Relaxed structures: Fm-3m NaCl(100) on C2/m As2Te3(001)

6 cells of NaCl(100) on 3 of As2Te3(001), with [01-1] along [1-10]; the film is strained by +0.6% and −4.9% in the plane and +1.1% along its normal. The learned potential PET-MAD placed the film on the substrate, for up to three pairs of terminations. DFT then relaxed up to 6 Å on each side of the interface, with the rest of the substrate held and the rest of the film rigid, and the same atoms of each slab alone.

The interface (36 As, 42 Cl, 42 Na and 54 Te atoms), relaxed in r2SCAN+rVV10:
174
Lattice="2.0108 7.3267 0 -12.0649 0 0 0 0 61.44" pbc="T T F"
As -10.04 6.978 6.599
As -6.018 6.978 6.599
As -1.996 6.978 6.599
Te -8.04 2.103 7.446
Te -4.019 2.103 7.446
Te 0.003 2.103 7.446
Te -8.029 5.908 8.036
Te -4.007 5.908 8.036
Te 0.014 5.908 8.036
As -10.057 1.299 9.415
As -6.036 1.299 9.415
As -2.014 1.299 9.415
Te -10.053 3.805 10.512
Te -6.032 3.805 10.512
Te -2.01 3.805 10.512
Te -8.045 0.297 11.168
Te -4.023 0.297 11.168
Te -0.002 0.297 11.168
As -8.043 2.824 12.264
As -4.022 2.824 12.264
As 0 2.824 12.264
Te -8.043 5.442 13.724
Te -4.022 5.442 13.724
Te 0 5.442 13.724
Te -10.054 1.92 14.195
Te -6.032 1.92 14.195
Te -2.011 1.92 14.195
As -10.054 4.353 15.222
As -6.032 4.353 15.222
As -2.011 4.353 15.222
As -8.043 0.545 16.475
As -4.022 0.545 16.475
As 0 0.545 16.475
Te -8.043 2.978 17.502
Te -4.022 2.978 17.502
Te 0 2.978 17.502
Te -8.043 6.782 17.973
Te -4.022 6.782 17.973
Te 0 6.782 17.973
As -10.054 2.074 19.433
As -6.032 2.074 19.433
As -2.011 2.074 19.433
Te -10.054 4.606 20.518
Te -6.032 4.606 20.518
Te -2.011 4.606 20.518
Te -8.043 1.101 21.168
Te -4.022 1.101 21.168
Te 0 1.101 21.168
As -8.043 3.634 22.254
As -4.022 3.634 22.254
As 0 3.634 22.254
Te -8.043 6.252 23.713
Te -4.022 6.252 23.713
Te 0 6.252 23.713
Te -10.054 2.729 24.185
Te -6.032 2.729 24.185
Te -2.011 2.729 24.185
As -10.054 5.162 25.211
As -6.032 5.162 25.211
As -2.011 5.162 25.211
As -8.043 1.354 26.465
As -4.022 1.354 26.465
As 0 1.354 26.465
Te -8.043 3.788 27.491
Te -4.022 3.788 27.491
Te 0 3.788 27.491
Te -10.054 0.265 27.963
Te -6.032 0.265 27.963
Te -2.011 0.265 27.963
As -10.054 2.883 29.423
As -6.032 2.883 29.423
As -2.011 2.883 29.423
Te -10.07 5.387 30.555
Te -6.04 5.385 30.557
Te -2.025 5.391 30.552
Te -8.037 1.867 31.128
Te -4.006 1.881 31.146
Te 0.01 1.885 31.136
As -8.018 4.338 32.278
As -4.004 4.361 32.286
As 0.03 4.367 32.274
Te -8.05 7.055 33.537
Te -4.015 7.089 33.533
Te 0.044 7.088 33.526
Te -10.069 3.545 34.221
Te -6.04 3.562 34.22
Te -2.022 3.613 34.297
As -10.042 6.022 35.014
As -6.022 6.046 35.006
As -1.981 6.108 35.02
Cl -9.61 0.065 37.939
Cl -1.219 1.251 37.88
Na -10.941 2.496 37.908
Cl -4.907 2.468 37.923
Cl -8.59 3.729 37.929
Na -2.554 3.673 37.939
Cl -0.209 4.931 37.895
Cl -3.912 6.133 37.942
Na -3.57 0.05 38.025
Na -7.262 1.28 37.982
Na -6.249 4.911 38.065
Na -9.935 6.167 38.109
Na -1.223 1.274 40.736
Cl -10.945 2.489 40.746
Na -4.905 2.481 40.749
Na -0.219 4.918 40.749
Cl -3.562 0.036 40.777
Na -9.602 0.056 40.761
Cl -7.25 1.261 40.769
Na -8.598 3.697 40.756
Cl -2.564 3.704 40.751
Cl -6.253 4.928 40.795
Na -3.901 6.144 40.766
Cl -9.939 6.15 40.81
Cl -9.601 0.041 43.578
Na -3.568 0.041 43.578
Na -7.255 1.262 43.578
Cl -1.222 1.262 43.578
Na -10.941 2.484 43.578
Cl -4.909 2.484 43.578
Cl -8.595 3.705 43.578
Na -2.563 3.705 43.578
Na -6.25 4.926 43.578
Cl -0.217 4.926 43.578
Na -9.936 6.147 43.578
Cl -3.903 6.147 43.578
Na -9.601 0.041 46.385
Cl -3.568 0.041 46.385
Cl -7.255 1.262 46.385
Na -1.222 1.262 46.385
Cl -10.941 2.484 46.385
Na -4.909 2.484 46.385
Na -8.595 3.705 46.385
Cl -2.563 3.705 46.385
Cl -6.25 4.926 46.385
Na -0.217 4.926 46.385
Cl -9.936 6.147 46.385
Na -3.903 6.147 46.385
Cl -9.601 0.041 49.192
Na -3.568 0.041 49.192
Na -7.255 1.262 49.192
Cl -1.222 1.262 49.192
Na -10.941 2.484 49.192
Cl -4.909 2.484 49.192
Cl -8.595 3.705 49.192
Na -2.563 3.705 49.192
Na -6.25 4.926 49.192
Cl -0.217 4.926 49.192
Na -9.936 6.147 49.192
Cl -3.903 6.147 49.192
Na -9.593 0.048 52.017
Cl -3.562 0.045 51.982
Cl -7.249 1.266 51.982
Na -1.214 1.269 52.017
Cl -10.935 2.487 51.982
Na -4.901 2.49 52.017
Na -8.587 3.711 52.017
Cl -2.557 3.708 51.982
Cl -6.243 4.929 51.982
Na -0.209 4.932 52.017
Cl -9.93 6.15 51.982
Na -3.895 6.153 52.017
Na -3.566 0.044 54.746
Na -7.253 1.265 54.746
Na -10.939 2.486 54.746
Na -2.561 3.707 54.746
Na -6.247 4.928 54.746
Na -9.934 6.15 54.746
Cl -9.598 0.043 54.859
Cl -1.219 1.264 54.859
Cl -4.906 2.485 54.859
Cl -8.592 3.706 54.859
Cl -0.214 4.927 54.859
Cl -3.9 6.148 54.859

The strained slab of Fm-3m NaCl(100) alone (42 Cl and 42 Na atoms), relaxed in r2SCAN+rVV10:
84
Lattice="2.0108 7.3267 0 -12.0649 0 0 0 0 30.24" pbc="T T F"
Cl -4.91 2.478 6.649
Cl -0.218 4.924 6.649
Cl -9.601 0.037 6.653
Cl -1.226 1.26 6.65
Cl -8.598 3.698 6.651
Cl -3.906 6.143 6.652
Na -3.575 0.042 6.759
Na -7.253 1.256 6.766
Na -10.945 2.482 6.768
Na -2.561 3.7 6.773
Na -6.254 4.922 6.765
Na -9.938 6.145 6.768
Na -9.607 0.04 9.479
Cl -3.575 0.035 9.517
Cl -7.259 1.256 9.521
Na -1.23 1.256 9.477
Cl -10.949 2.48 9.521
Na -4.917 2.48 9.469
Na -8.602 3.7 9.473
Cl -2.569 3.698 9.517
Cl -6.257 4.919 9.519
Na -0.225 4.924 9.476
Cl -9.941 6.145 9.519
Na -3.91 6.142 9.477
Cl -9.605 0.037 12.309
Na -3.572 0.037 12.309
Na -7.259 1.258 12.309
Cl -1.226 1.258 12.309
Na -10.945 2.479 12.309
Cl -4.913 2.479 12.309
Cl -8.599 3.7 12.309
Na -2.567 3.7 12.309
Na -6.253 4.921 12.309
Cl -0.221 4.921 12.309
Na -9.94 6.143 12.309
Cl -3.908 6.143 12.309
Na -9.605 0.037 15.116
Cl -3.572 0.037 15.116
Cl -7.259 1.258 15.116
Na -1.226 1.258 15.116
Cl -10.945 2.479 15.116
Na -4.913 2.479 15.116
Na -8.599 3.7 15.116
Cl -2.567 3.7 15.116
Cl -6.253 4.921 15.116
Na -0.221 4.921 15.116
Cl -9.94 6.143 15.116
Na -3.908 6.143 15.116
Cl -9.605 0.037 17.923
Na -3.572 0.037 17.923
Na -7.259 1.258 17.923
Cl -1.226 1.258 17.923
Na -10.945 2.479 17.923
Cl -4.913 2.479 17.923
Cl -8.599 3.7 17.923
Na -2.567 3.7 17.923
Na -6.253 4.921 17.923
Cl -0.221 4.921 17.923
Na -9.94 6.143 17.923
Cl -3.908 6.143 17.923
Na -9.597 0.043 20.749
Cl -3.566 0.04 20.714
Cl -7.253 1.262 20.714
Na -1.218 1.264 20.749
Cl -10.939 2.483 20.714
Na -4.905 2.486 20.749
Na -8.591 3.707 20.749
Cl -2.561 3.704 20.714
Cl -6.248 4.925 20.714
Na -0.213 4.928 20.749
Cl -9.934 6.146 20.714
Na -3.899 6.149 20.749
Na -3.57 0.04 23.478
Na -7.257 1.261 23.478
Na -10.943 2.482 23.478
Na -2.565 3.703 23.478
Na -6.251 4.924 23.478
Na -9.938 6.145 23.478
Cl -9.602 0.038 23.591
Cl -1.223 1.26 23.591
Cl -4.91 2.481 23.591
Cl -8.596 3.702 23.591
Cl -0.218 4.923 23.591
Cl -3.904 6.144 23.591
